Relaxed point defects in Ba3TiO5 (I4/mcm)

Each is one defect in a periodic cell, named by the atoms that it adds and removes. Nearby atoms may have rearranged, and its site needn't be the most stable one. Unless it was free, the lattice is the bulk crystal's, which may come from another functional.

Ba in place of one O atom (Ba25O39Ti8, charge +1, atomic moments summing to 0.6 μB), loosely relaxed in r2SCAN:
72
Lattice="-7.3085 -7.3085 0 7.3085 -7.3085 0 0 0 11.8959" pbc="T T T"
Ba 1.363 -12.178 0.145
Ba -4.725 -8.74 0.169
Ba 4.761 -5.889 0.193
O -3.596 -10.97 0.321
Ba -1.525 -2.67 0.333
O -3.715 -3.772 0.377
O 0.855 -9.77 1.813
O -2.46 -8.179 1.81
O 2.471 -6.413 1.815
O -0.866 -4.899 1.827
O -0.895 -12.043 1.964
O 4.671 -8.279 2
O -4.75 -6.435 1.957
O 0.987 -2.685 1.97
Ba 0.022 -0.061 2.912
Ti 0 -10.846 2.993
Ti -3.543 -7.312 2.99
Ti 3.528 -7.294 3.006
Ti 0.011 -3.808 3.008
Ba 3.604 -3.642 3.025
Ba 3.623 -10.925 3.075
Ba -0.011 -7.313 3.1
O 1.174 -11.671 4.107
O -1.099 -9.895 4.101
O -4.42 -8.458 4.086
O 2.588 -8.356 4.143
O -2.62 -6.217 4.129
O 4.408 -6.13 4.078
O -1.123 -2.871 4.071
O 1.066 -4.729 4.163
O 0.002 -14.607 5.409
Ba -1.433 -12.092 5.728
Ba 4.902 -8.638 5.832
Ba -4.805 -5.882 5.773
Ba 1.343 -2.426 5.834
O -0.024 -7.31 6.025
O -3.676 -10.922 6.107
Ba 1.297 -9.63 6.06
Ba -2.377 -8.557 6.059
Ba 2.374 -6.041 6.09
Ba -1.254 -4.947 6.07
O -3.59 -3.634 6.076
O 4.72 -6.263 7.59
Ba 0.054 -14.232 7.741
O 1.092 -11.845 7.697
O -4.779 -8.26 7.684
O -0.891 -2.43 7.806
O -1.044 -9.98 7.949
O 2.848 -8.338 7.88
O -2.769 -6.257 7.941
O 0.976 -4.62 7.898
Ba 3.657 -10.877 8.843
Ba 3.671 -3.705 8.819
Ti -3.836 -7.344 8.949
Ba 0.031 -7.317 8.896
Ti 0.04 -11.033 8.961
Ti 3.946 -7.311 8.974
Ti -0.004 -3.524 8.972
O 1.091 -10.036 10.042
O -2.823 -8.433 10.001
O 2.944 -6.16 10
O -1.154 -4.483 10.004
O -0.877 -12.138 10.108
O -4.924 -6.475 10.142
O 1.058 -2.697 10.224
O 4.524 -8.522 10.335
Ba -0.282 -0.398 10.508
O -0.009 -7.293 11.506
Ba -1.247 -9.645 11.836
Ba -2.334 -6.1 11.811
Ba 1.28 -4.984 11.823
Ba 2.331 -8.581 11.865

Ba in place of one O atom (Ba25O39Ti8, charge -1, atomic moments summing to 0.3 μB), loosely relaxed in r2SCAN:
72
Lattice="-7.3085 -7.3085 0 7.3085 -7.3085 0 0 0 11.8959" pbc="T T T"
Ba -4.9 -8.647 0.002
Ba 2.312 -8.628 0.016
Ba -2.374 -6.036 0.011
Ba -1.251 -9.649 0.094
Ba 1.153 -4.927 0.06
O -3.682 -3.708 0.297
Ba 4.455 -5.709 0.46
O 3.485 -3.507 0.586
O -4.816 -6.501 1.821
O 0.716 -2.363 1.807
O -0.865 -12.08 1.897
O 0.93 -9.801 1.929
O 4.64 -8.29 1.872
O -2.486 -8.181 1.917
O -0.99 -4.658 1.87
O 2.419 -6.446 2.039
Ti 0.072 -10.988 3.001
Ba 3.694 -10.912 2.994
Ti -3.65 -7.293 2.965
Ba -0.031 -7.275 2.961
Ti -0.042 -3.544 2.955
Ti 3.621 -7.381 3.066
Ba 7.252 -7.292 3.066
Ba -3.592 -10.93 3.252
O -2.734 -6.118 4.016
O 1.12 -4.453 4.029
O 1.233 -11.902 4.054
O -4.484 -8.429 4.112
O 4.65 -6.281 4.084
O -1.1 -2.653 4.127
O -1.053 -10.154 4.155
O 2.817 -8.5 4.227
O -0.008 -7.282 5.576
O -7.183 -7.309 5.735
Ba -4.766 -5.91 5.833
Ba -2.228 -8.614 5.921
Ba 2.332 -6.076 5.924
Ba -1.212 -4.927 5.939
Ba 1.403 -2.434 5.89
Ba -1.277 -12.344 6.048
Ba 1.279 -9.713 5.983
O 3.678 -3.742 5.999
Ba 4.999 -8.61 6.11
O -3.531 -3.624 6.179
O 1.177 -11.931 7.679
O -4.226 -8.47 7.651
O -0.713 -2.568 7.749
O -0.966 -10.072 7.753
O 2.274 -8.133 7.769
O 4.433 -6.324 7.832
O 0.946 -4.851 7.824
O -2.349 -6.326 7.854
Ba -6.43 -7.391 8.315
Ba -3.549 -10.971 8.759
Ti -3.413 -7.353 8.9
Ba -3.739 -3.778 8.857
Ti 0.108 -3.675 8.928
Ti 0.005 -11.118 8.951
Ti 3.39 -7.334 8.957
Ba -0.006 -7.356 9.051
O 4.258 -8.691 9.835
O -4.433 -6.292 10.023
O 1.341 -2.808 9.951
O 1.101 -10.162 10.09
O -2.559 -8.397 10.11
O -1.005 -4.519 10.118
O -1.349 -11.555 10.23
Ba 6.105 -6.725 10.185
O 2.508 -6.357 10.216
O -0.026 -7.286 11.777
Ba 1.341 -12.281 11.879
Ba -1.476 -2.408 11.874

Ba in place of one O atom (Ba25O39Ti8, charge -3, atomic moments summing to 0.5 μB), loosely relaxed in r2SCAN:
72
Lattice="-7.3085 -7.3085 0 7.3085 -7.3085 0 0 0 11.8959" pbc="T T T"
Ba 1.323 -12.264 0.068
Ba -1.36 -2.321 0.114
O -3.594 -3.711 0.55
O -0.919 -11.89 1.591
O -2.684 -8.361 1.74
O 2.764 -6.02 1.71
O -0.694 -4.824 1.716
O 0.96 -2.618 1.722
O 4.857 -7.991 1.871
O -4.852 -6.477 2.003
Ba 2.046 -9.92 2.324
Ba 3.608 -3.639 2.815
Ti 3.56 -7.167 2.875
Ti -3.681 -7.477 2.968
Ti 0.167 -3.725 3.009
Ba -0.029 -0.049 3.044
Ba -2.894 -4.339 3.106
Ti -0.435 -11.134 3.204
Ba -0.153 -7.2 3.223
O -4.642 -8.548 4.119
O 1.322 -4.543 4.135
O -0.882 -2.647 4.061
O 0.936 -11.801 4.249
O -1.417 -9.964 4.197
O 2.497 -8.095 4.172
O 4.461 -6.226 4.222
O -2.695 -6.593 4.31
O 7.285 -7.313 5.698
Ba 4.915 -8.604 5.778
Ba 1.284 -9.66 5.909
O -0.033 -7.282 5.926
Ba -5.006 -6.026 5.869
Ba -1.363 -12.259 6.011
Ba 2.388 -6.005 6.008
Ba -1.252 -4.952 6.029
Ba 1.276 -2.37 5.991
Ba -2.461 -8.643 6.087
O -3.626 -3.692 6.101
O 3.604 -3.662 6.437
O 4.826 -6.541 7.741
O 0.983 -12.107 7.811
O -0.805 -9.826 7.826
O 2.595 -8.341 7.8
O -4.865 -8.101 7.818
O -2.605 -6.301 7.832
O -0.977 -2.499 7.763
O 0.817 -4.754 7.891
Ba 3.638 -10.949 8.808
Ba -0.013 -7.315 8.785
Ti 0.075 -10.985 8.912
Ti 3.697 -7.377 8.871
Ba 7.277 -7.308 8.931
Ti -3.711 -7.232 8.924
Ti -0.099 -3.578 8.931
Ba 3.622 -3.63 9.021
O -1.11 -11.89 9.948
O -2.772 -8.398 9.938
O 2.775 -6.186 9.898
O 4.594 -8.438 10.04
O 1.039 -2.642 9.994
O 1.199 -10.13 10.053
O -4.556 -6.134 10.095
O -1.256 -4.393 10.064
O -0.012 -7.216 11.385
O 0.009 -14.579 11.605
Ba 2.285 -8.26 11.698
Ba -1.294 -9.645 11.807
Ba 4.969 -5.975 11.838
Ba 1.282 -4.853 11.787
O -3.672 -10.888 11.88
Ba -4.977 -8.549 11.875
Ba -2.313 -6.044 11.871

Ti in place of one O atom (Ba24O39Ti9, charge +2, atomic moments summing to 1.3 μB), loosely relaxed in r2SCAN:
72
Lattice="-7.3085 -7.3085 0 7.3085 -7.3085 0 0 0 11.8959" pbc="T T T"
Ba -4.857 -8.746 0.047
Ba 2.296 -8.631 0.049
Ba -2.333 -6.058 0.043
Ba -1.262 -9.672 0.091
Ba 1.186 -5.006 0.115
O -0.04 -7.354 0.294
Ba 4.691 -5.87 0.398
O 3.537 -3.661 0.417
O -0.75 -12.191 1.814
O 4.702 -8.343 1.849
O -4.749 -6.378 1.821
O 0.716 -2.344 1.767
O 1.169 -10.057 1.925
O -2.67 -8.341 1.888
O -1.106 -4.559 1.864
O 2.545 -6.445 1.978
Ti -0.052 -3.531 2.924
Ti 0.103 -11.075 2.977
Ti 3.681 -7.397 3.032
Ti -3.684 -7.319 2.966
Ba -0.004 -7.348 2.961
Ba -3.625 -10.922 3.131
Ba -3.603 -3.658 3.097
Ba -7.295 -7.32 3.231
O -1.012 -10.045 3.987
O 1.097 -4.519 3.958
O -4.661 -8.374 4.08
O -2.642 -6.305 4.065
O 4.704 -6.304 4.073
O 1.053 -12.04 4.177
O 2.758 -8.419 4.186
O -1.015 -2.618 4.152
O -3.549 -3.691 5.83
Ba -2.276 -8.624 5.88
Ba 2.357 -6.03 5.89
Ba -1.229 -4.964 5.913
Ba 1.349 -2.457 5.869
Ba -1.261 -12.292 5.976
O -3.623 -10.98 5.981
Ba 1.336 -9.727 5.95
O 0.051 -7.325 5.996
Ba -4.816 -5.992 5.955
O 0.053 -0.061 5.969
Ba 4.937 -8.669 6.051
O -0.919 -10.022 7.713
O -4.444 -8.347 7.727
O 1.304 -11.795 7.773
O 1.041 -4.675 7.756
O 2.752 -8.466 7.874
O -2.534 -6.22 7.884
O 4.497 -6.118 7.968
O -1.055 -2.709 7.953
Ba -6.812 -7.679 8.53
Ba -3.73 -10.814 8.715
Ti 0.04 -11.055 8.868
Ba -0.036 -7.413 8.851
Ti -3.513 -7.321 8.936
Ba -3.653 -3.733 8.876
Ti 3.47 -7.273 9.028
Ti 0.037 -3.762 8.96
Ti 5.769 -5.998 9.566
O -2.52 -8.36 10.032
O -4.653 -6.458 10.04
O 1.094 -2.681 9.997
O -1.497 -11.597 10.138
O 4.851 -7.847 10.14
O 2.263 -6.493 10.096
O -0.887 -4.788 10.129
O 0.9 -10.07 10.154
O -3.609 -3.64 11.637
Ba 1.443 -12.221 11.847
Ba -1.422 -2.376 11.797

Ti in place of one O atom (Ba24O39Ti9, charge +6), loosely relaxed in r2SCAN:
72
Lattice="-7.3085 -7.3085 0 7.3085 -7.3085 0 0 0 11.8959" pbc="T T T"
Ba -1.358 -9.751 0.041
Ba -2.285 -6.086 0.012
Ba 1.464 -4.926 0.032
O 7.208 -7.385 0.296
O 0.814 -7.83 1.005
O 3.671 -8.577 1.544
O 1.117 -2.744 1.72
O -1.042 -11.936 1.847
O 1.518 -10.537 1.831
O -4.511 -6.126 1.777
O -2.586 -8.221 1.857
O -1.064 -4.642 1.855
O 3.075 -5.8 2.024
Ti 1.867 -8.775 2.058
Ti -3.695 -7.265 2.933
Ti 3.771 -7.13 2.893
Ti -0.015 -3.547 2.887
Ti 0.089 -11.13 2.977
Ba -3.598 -10.742 3.012
Ba -7.16 -7.333 3.032
Ba -3.466 -3.901 3.261
Ba -0.351 -6.96 3.364
O 2.305 -8.047 3.735
O -1.148 -2.379 3.703
O -0.606 -9.729 3.852
O -4.769 -8.3 3.959
O 4.93 -6.603 4.091
O 0.866 -12.184 4.185
O -2.749 -6.302 4.169
O 0.814 -4.525 4.171
O -3.557 -10.952 5.658
Ba 2.374 -5.9 5.85
O 3.668 -10.945 5.866
Ba 5.093 -8.619 5.938
Ba -1.248 -12.309 5.982
Ba 1.297 -9.659 5.981
Ba -2.338 -8.647 5.965
O 0.017 -7.262 6.018
Ba -4.95 -6.123 6
Ba -1.243 -4.899 6.029
Ba 1.383 -2.385 5.999
O 0.07 -0.111 6.161
O 4.495 -6.364 7.472
O -2.615 -6.31 7.744
O 1.135 -11.919 7.782
O -0.973 -9.977 7.771
O -1.061 -2.8 7.828
O 1.098 -4.651 7.853
O -4.513 -8.437 7.978
O 2.582 -8.51 8.069
Ba -3.601 -3.798 8.524
Ba -0.009 -7.263 8.623
Ti 3.724 -7.286 8.789
Ba 0.048 -0.129 8.791
Ti -0.053 -11.096 8.873
Ba 3.65 -3.693 8.886
Ti -3.499 -7.299 8.978
Ti 0.012 -3.709 8.98
O -1.118 -12.303 9.707
O 4.842 -8.236 9.904
O 2.7 -6.331 9.983
O -2.306 -8.104 10.105
O -4.427 -6.194 10.114
O -0.93 -4.786 10.122
O 0.89 -2.584 10.106
O 0.756 -10.259 10.279
Ba 2.467 -8.771 10.994
O -3.614 -10.913 11.595
Ba 1.151 -12.537 11.814
Ba -4.903 -8.645 11.827
Ba 4.924 -5.982 11.759
Ba -1.19 -2.245 11.888

Ti in place of one O atom (Ba24O39Ti9, charge -2), loosely relaxed in r2SCAN:
72
Lattice="-7.3085 -7.3085 0 7.3085 -7.3085 0 0 0 11.8959" pbc="T T T"
O -3.652 -10.814 0.008
Ba 1.352 -12.187 0.1
Ba -1.471 -2.254 0.187
O 3.345 -10.379 0.964
O 2.869 -5.891 1.633
O -0.827 -11.844 1.672
O -2.522 -8.299 1.811
O 0.89 -2.632 1.76
O 4.988 -7.844 1.91
O -4.746 -6.524 1.881
O -0.965 -4.836 1.905
Ti 2.333 -9.501 2.395
Ba -3.526 -10.982 2.838
Ti 3.583 -7.118 2.782
Ba 0.034 -14.572 3.014
Ti -3.641 -7.5 2.993
Ti 0.026 -3.718 2.951
Ti 0.115 -10.993 3.092
Ba -0.097 -7.37 3.191
Ba -3.714 -4.367 3.323
O 2.728 -8.347 4.028
O -4.628 -8.598 4.055
O 1.124 -4.639 4.071
O -1.034 -2.794 4.086
O 0.903 -12.255 4.209
O -1.091 -10.049 4.166
O 4.367 -6.105 4.188
O -2.616 -6.61 4.255
O -0.033 -0.133 5.719
Ba 4.902 -8.616 5.76
Ba -1.325 -12.297 5.928
Ba 1.31 -9.728 5.855
O 0.029 -7.343 5.884
Ba -1.277 -5.018 5.938
Ba -2.382 -8.706 6.002
Ba -5.039 -6.186 6.022
Ba 2.366 -6.009 5.976
Ba 1.246 -2.43 5.988
O -3.669 -3.8 6.085
O 3.576 -3.658 6.357
O 4.863 -6.519 7.741
O 0.935 -12.167 7.798
O -0.892 -9.907 7.812
O 2.617 -8.274 7.768
O -2.545 -6.4 7.782
O -1.031 -2.559 7.758
O -4.836 -8.168 7.918
O 0.677 -4.83 7.891
Ba 3.614 -10.889 8.735
Ba -0.002 -7.388 8.718
Ti 0.055 -11.018 8.89
Ti 3.701 -7.309 8.872
Ba -3.642 -10.883 9.003
Ba 7.243 -7.357 8.954
Ti -3.66 -7.22 8.951
Ti -0.173 -3.618 8.955
O 2.824 -6.059 9.879
O -1.103 -11.874 9.969
O 1.179 -10.12 10.01
O 4.591 -8.385 10.042
O -2.738 -8.343 10.016
O 1.02 -2.702 9.969
O -4.419 -6.021 10.087
O -1.391 -4.3 10.133
O -0.085 -7.134 11.392
Ba 2.207 -8.242 11.61
O 0.009 -0.021 11.607
Ba -1.267 -9.67 11.841
Ba 1.309 -4.812 11.811
Ba -4.997 -8.553 11.858
Ba -2.277 -6.059 11.888
Ba 5.023 -5.915 11.856

Ti in place of one O atom (Ba24O39Ti9, charge -4), loosely relaxed in r2SCAN:
72
Lattice="-7.3085 -7.3085 0 7.3085 -7.3085 0 0 0 11.8959" pbc="T T T"
Ba -1.241 -9.619 0.02
Ba 2.379 -8.518 0.011
Ba 1.309 -4.92 0.007
Ba -1.407 -2.274 0.127
O -0.873 -11.796 1.693
O 5.116 -7.745 1.726
O -4.774 -6.454 1.831
O 2.952 -5.865 1.761
O 0.989 -2.647 1.792
O -2.661 -8.372 1.889
O -1.005 -4.707 1.871
Ti 2.045 -9.317 2.677
Ti 3.7 -7.205 2.77
Ti -3.731 -7.41 2.989
Ti 0.006 -3.645 2.954
Ba -0.024 -14.544 3.067
Ba -3.533 -11.01 3.116
Ti 0.06 -10.977 3.135
Ba -0.175 -7.269 3.183
Ba -3.774 -4.111 3.208
O -4.731 -8.44 4.096
O 1.022 -4.64 4.08
O -0.95 -2.587 4.073
O 0.837 -12.281 4.228
O -1.149 -10.082 4.244
O 2.579 -8.165 4.183
O -2.698 -6.457 4.176
O 4.603 -6.349 4.262
Ba 1.261 -9.706 5.934
Ba 4.871 -8.624 5.852
O -0.062 -7.293 5.929
Ba 2.366 -6.062 5.918
Ba -1.321 -4.968 5.947
O -3.669 -3.756 5.95
O 3.587 -3.663 5.92
Ba -1.319 -12.301 5.978
Ba -2.396 -8.646 5.978
Ba -5.004 -6.094 6.026
Ba 1.243 -2.417 5.984
O -0.022 -0.099 6.032
O 1.016 -12.004 7.815
O -1.076 -9.947 7.824
O -4.664 -8.394 7.845
O 2.666 -8.325 7.792
O -2.631 -6.327 7.768
O 4.638 -6.257 7.839
O 0.986 -4.699 7.828
O -1.077 -2.703 7.777
Ti 0.014 -10.934 8.887
Ti -3.638 -7.317 8.905
Ti 3.66 -7.317 8.932
Ti -0.051 -3.676 8.92
Ba 3.641 -10.927 8.963
Ba 0.021 -7.313 8.974
Ba 7.268 -7.322 8.982
Ba 3.663 -3.666 8.96
O -0.997 -11.951 9.97
O 0.999 -9.922 10.03
O -2.596 -8.267 10.024
O 4.753 -8.326 9.967
O -4.641 -6.281 9.982
O 2.633 -6.293 10.028
O -1.061 -4.712 9.991
O 0.95 -2.647 10.021
O -3.674 -10.864 11.587
O -7.243 -7.314 11.612
O -0.022 -7.206 11.634
O -3.597 -3.707 11.575
Ba -4.972 -8.59 11.849
Ba 5.011 -5.875 11.84
Ba 1.308 -12.23 11.88
Ba -2.36 -6.006 11.88

Ti in place of one O atom (Ba24O39Ti9, charge +3, atomic moments summing to 0.5 μB), loosely relaxed in r2SCAN:
72
Lattice="-7.3085 -7.3085 0 7.3085 -7.3085 0 0 0 11.8959" pbc="T T T"
Ba -1.246 -9.65 0.109
Ba -4.857 -8.743 0.051
Ba 2.294 -8.587 0.099
Ba -2.333 -6.064 0.055
Ba 1.187 -5.007 0.118
O -0.044 -7.344 0.348
Ba 4.696 -5.861 0.416
O 3.585 -3.657 0.357
O -0.737 -12.201 1.795
O 4.712 -8.318 1.844
O -4.765 -6.367 1.802
O 0.734 -2.373 1.771
O 1.176 -10.076 1.928
O -2.699 -8.352 1.896
O -1.129 -4.55 1.866
O 2.59 -6.384 1.996
Ti -0.065 -3.535 2.93
Ti 0.095 -11.086 2.976
Ti 3.702 -7.375 3.043
Ti -3.713 -7.311 2.962
Ba -0.014 -7.328 3.002
Ba -3.651 -10.911 3.122
Ba -3.612 -3.661 3.127
Ba 0.016 -0.018 3.24
O -1.037 -10.07 3.981
O 1.077 -4.537 3.958
O -4.688 -8.36 4.085
O -2.676 -6.29 4.058
O 4.733 -6.311 4.102
O 1.032 -12.046 4.193
O 2.76 -8.412 4.172
O -1.024 -2.616 4.158
Ba 1.366 -2.494 5.84
Ba 1.324 -9.704 5.915
Ba -2.288 -8.608 5.852
O 0.034 -7.316 5.936
Ba 2.345 -6.033 5.861
Ba -1.256 -4.969 5.907
O -3.59 -3.688 5.882
Ba -1.268 -12.284 5.963
O -3.61 -10.986 5.995
Ba 4.936 -8.666 6.048
Ba -4.833 -5.994 5.966
O 0.059 -0.076 6.011
O -0.908 -9.93 7.728
O -4.42 -8.382 7.731
O 2.707 -8.434 7.826
O 1.056 -4.719 7.768
O 1.198 -11.852 7.867
O -2.55 -6.215 7.894
O -1.032 -2.742 7.937
O 4.496 -6.106 8.004
Ba -6.784 -7.801 8.521
Ba -3.717 -10.825 8.743
Ba -0.046 -7.35 8.833
Ti 0.057 -10.894 8.889
Ti -3.508 -7.339 8.942
Ba -3.622 -3.749 8.858
Ti 3.426 -7.293 9
Ti 0.046 -3.799 8.96
Ti 5.731 -6.087 9.544
O -2.517 -8.375 10.045
O -4.682 -6.49 10.03
O 1.116 -2.722 9.991
O -1.239 -11.695 10.107
O 0.949 -9.877 10.069
O 4.837 -7.867 10.076
O 2.267 -6.51 10.101
O -0.896 -4.804 10.129
O -3.625 -3.624 11.618
Ba 1.46 -12.197 11.843
Ba -1.426 -2.393 11.81

Ti in place of one O atom (Ba24O39Ti9, charge +1, atomic moments summing to 1 μB), loosely relaxed in r2SCAN:
72
Lattice="-7.3085 -7.3085 0 7.3085 -7.3085 0 0 0 11.8959" pbc="T T T"
Ba -4.861 -8.717 0.042
Ba 2.298 -8.65 0.046
Ba -2.339 -6.034 0.044
Ba -1.285 -9.684 0.082
Ba 1.202 -5.006 0.115
O -0.045 -7.357 0.322
Ba 4.696 -5.915 0.332
O 3.543 -3.662 0.395
O -4.713 -6.331 1.848
O 0.774 -2.395 1.796
O -0.849 -12.128 1.858
O 1.151 -10.063 1.928
O 4.694 -8.352 1.853
O -2.683 -8.348 1.89
O -1.107 -4.567 1.876
O 2.561 -6.416 1.993
Ti -0.046 -3.548 2.938
Ti 0.069 -11.049 2.996
Ti 3.684 -7.393 3.033
Ti -3.675 -7.314 2.978
Ba 0.005 -7.348 2.97
Ba -3.624 -10.932 3.099
Ba -3.608 -3.658 3.089
Ba 0.007 -0.008 3.19
O -1.012 -9.996 4.014
O 1.084 -4.541 3.986
O -4.667 -8.355 4.09
O -2.619 -6.316 4.076
O 4.707 -6.334 4.106
O -1.006 -2.606 4.15
O 1.02 -12.042 4.178
O 2.738 -8.424 4.163
O -3.552 -3.692 5.792
Ba 1.333 -9.716 5.949
Ba -2.281 -8.619 5.891
Ba 2.373 -6.041 5.895
Ba -1.229 -4.961 5.914
Ba 1.339 -2.431 5.875
Ba -1.26 -12.305 5.991
O -3.631 -10.965 5.965
O 0.047 -7.32 5.993
Ba -4.837 -5.992 5.957
O 0.046 -0.056 5.983
Ba 4.945 -8.662 6.059
O -0.918 -10.021 7.707
O -4.446 -8.344 7.736
O 1.334 -11.763 7.767
O 2.727 -8.45 7.84
O 1.056 -4.701 7.753
O -2.53 -6.218 7.864
O 4.446 -6.094 7.937
O -1.039 -2.743 7.936
Ba -6.807 -7.683 8.61
Ba -3.709 -10.819 8.719
Ba -0.02 -7.428 8.849
Ti 0.043 -11.06 8.862
Ti -3.503 -7.31 8.932
Ba -3.648 -3.71 8.917
Ti 3.461 -7.266 9.016
Ti 0.051 -3.788 8.954
Ti 5.782 -6.007 9.52
O -2.5 -8.347 10.021
O -4.614 -6.423 10.043
O 1.113 -2.72 9.995
O -1.49 -11.606 10.121
O 4.822 -7.926 10.075
O 2.263 -6.51 10.127
O -0.872 -4.82 10.117
O 0.893 -10.069 10.163
O -3.603 -3.634 11.631
Ba -1.382 -2.348 11.791
Ba 1.399 -12.232 11.862

Ti in place of one O atom (Ba24O39Ti9, charge +5, atomic moments summing to 0.8 μB), loosely relaxed in r2SCAN:
72
Lattice="-7.3085 -7.3085 0 7.3085 -7.3085 0 0 0 11.8959" pbc="T T T"
Ba -1.329 -9.765 0.009
Ba -2.244 -6.127 0.028
Ba -1.176 -2.238 0.018
Ba 1.455 -4.952 0.05
O -0.058 -0.072 0.278
O 0.724 -7.735 0.881
O 3.798 -8.515 1.524
O 1.094 -2.738 1.743
O -1.017 -11.937 1.835
O 1.474 -10.478 1.805
O -4.477 -6.13 1.757
O -2.578 -8.247 1.873
O -1.085 -4.646 1.869
Ti 1.827 -8.677 1.953
O 3.032 -5.804 2.033
Ti -3.687 -7.269 2.935
Ti 3.735 -7.164 2.908
Ti -0.007 -3.588 2.911
Ti 0.084 -11.091 2.974
Ba -3.58 -10.78 3.023
Ba -7.194 -7.334 3.042
Ba -3.498 -3.86 3.244
Ba -0.336 -7.025 3.39
O 2.303 -8.028 3.777
O -1.089 -2.445 3.816
O -0.771 -9.84 3.949
O -4.775 -8.295 3.959
O 0.91 -12.17 4.141
O 4.956 -6.625 4.092
O -2.741 -6.3 4.164
O 0.841 -4.584 4.167
O -3.597 -10.96 5.69
Ba 2.386 -5.933 5.85
Ba -1.249 -12.298 5.921
O 3.662 -10.949 5.863
Ba 1.287 -9.646 5.93
Ba 5.074 -8.596 5.941
Ba -2.37 -8.664 5.974
O -0.012 -7.273 6.04
Ba -4.959 -6.129 5.984
Ba -1.244 -4.892 6.005
Ba 1.362 -2.394 5.991
O 0.069 -0.105 6.17
O 4.525 -6.297 7.528
O -2.623 -6.293 7.742
O 1.118 -11.936 7.758
O -0.998 -9.995 7.771
O -1.064 -2.807 7.815
O 1.083 -4.667 7.865
O 2.616 -8.472 7.978
O -4.524 -8.423 7.982
Ba -3.617 -3.785 8.497
Ba 0.005 -7.284 8.63
Ti 3.732 -7.28 8.787
Ba 0.05 -0.11 8.8
Ti -0.046 -11.095 8.864
Ba 3.655 -3.705 8.881
Ti -3.502 -7.289 8.978
Ti 0 -3.711 8.983
O -1.078 -12.271 9.785
O 4.865 -8.24 9.88
O 2.697 -6.355 9.995
O -2.311 -8.119 10.092
O -4.419 -6.183 10.119
O -0.962 -4.771 10.126
O 0.895 -2.583 10.094
O 0.809 -10.223 10.217
Ba 2.544 -8.782 11.033
O -3.612 -10.918 11.614
Ba 1.164 -12.506 11.834
Ba -4.894 -8.651 11.841
Ba 4.917 -5.997 11.818

Ti in place of one O atom (Ba24O39Ti9, charge -1, atomic moments summing to 0.7 μB), loosely relaxed in r2SCAN:
72
Lattice="-7.3085 -7.3085 0 7.3085 -7.3085 0 0 0 11.8959" pbc="T T T"
O -3.668 -10.855 0.046
Ba 1.334 -12.212 0.102
Ba -1.442 -2.237 0.158
O 3.263 -10.426 1.01
O -0.848 -11.884 1.674
O 2.825 -6.009 1.669
O -2.544 -8.324 1.811
O 0.891 -2.622 1.754
O 5.046 -7.859 1.904
O -4.648 -6.421 1.938
O -0.976 -4.813 1.925
Ti 2.159 -9.514 2.295
Ti 3.637 -7.196 2.802
Ba -3.563 -11.023 2.854
Ba 0.049 -14.522 3.017
Ti -3.636 -7.506 2.987
Ti 0.047 -3.703 2.953
Ti 0.04 -10.956 3.083
Ba -0.114 -7.343 3.158
Ba -3.464 -4.179 3.391
O -4.633 -8.606 4.021
O 2.78 -8.504 3.965
O 1.148 -4.616 4.07
O -1.053 -2.819 4.087
O 0.898 -12.171 4.21
O -1.185 -10.067 4.167
O -2.665 -6.548 4.204
O 4.367 -6.18 4.22
O -0.014 -0.117 5.7
Ba 1.294 -9.722 5.841
Ba 4.938 -8.59 5.801
O 0.024 -7.339 5.836
Ba -1.326 -12.291 5.929
Ba -2.392 -8.697 6.006
Ba -5.032 -6.146 5.981
Ba 2.369 -5.988 5.988
Ba -1.239 -5.021 5.982
Ba 1.258 -2.414 5.993
O -3.637 -3.773 6.064
O 3.58 -3.654 6.367
O 4.856 -6.508 7.746
O 0.938 -12.157 7.783
O -0.874 -9.889 7.811
O 2.602 -8.269 7.772
O -2.541 -6.394 7.787
O -1.004 -2.558 7.766
O -4.842 -8.144 7.895
O 0.693 -4.836 7.906
Ba 3.621 -10.901 8.724
Ba -0.024 -7.382 8.739
Ti 0.057 -11.02 8.886
Ti 3.699 -7.308 8.866
Ti -3.671 -7.214 8.945
Ba -3.649 -10.897 9.007
Ba 7.258 -7.342 8.959
Ti -0.157 -3.618 8.966
O 2.805 -6.086 9.887
O -1.095 -11.892 9.96
O 1.196 -10.141 10.006
O 4.57 -8.4 10.035
O -2.764 -8.347 10.013
O 1.027 -2.703 9.991
O -4.433 -6.02 10.086
O -1.381 -4.303 10.136
O -0.089 -7.137 11.407
Ba 2.181 -8.261 11.577
O -7.281 -7.331 11.622
Ba -1.291 -9.678 11.828
Ba 1.318 -4.819 11.822
Ba -4.98 -8.567 11.867
Ba -2.289 -6.051 11.886
Ba 5.01 -5.93 11.855
